Relaxed crystal structures

CaPb2UO6 (P21/c), relaxed in r2SCAN:
{"group": "P2_1/c", "cell": {"a": 5.872, "b": 6.17, "c": 10.459, "beta": 123.87}, "sites": [["Ca", "2a", 0, 0, 0], ["Pb", "4e", 0.2437, 0.0493, 0.731], ["U", "2d", 0.5, 0, 0.5], ["O", "4e", 0.1674, 0.1692, 0.4771], ["O", "4e", 0.279, 0.727, 0.4518], ["O", "4e", 0.355, 0.0441, 0.2601]]}
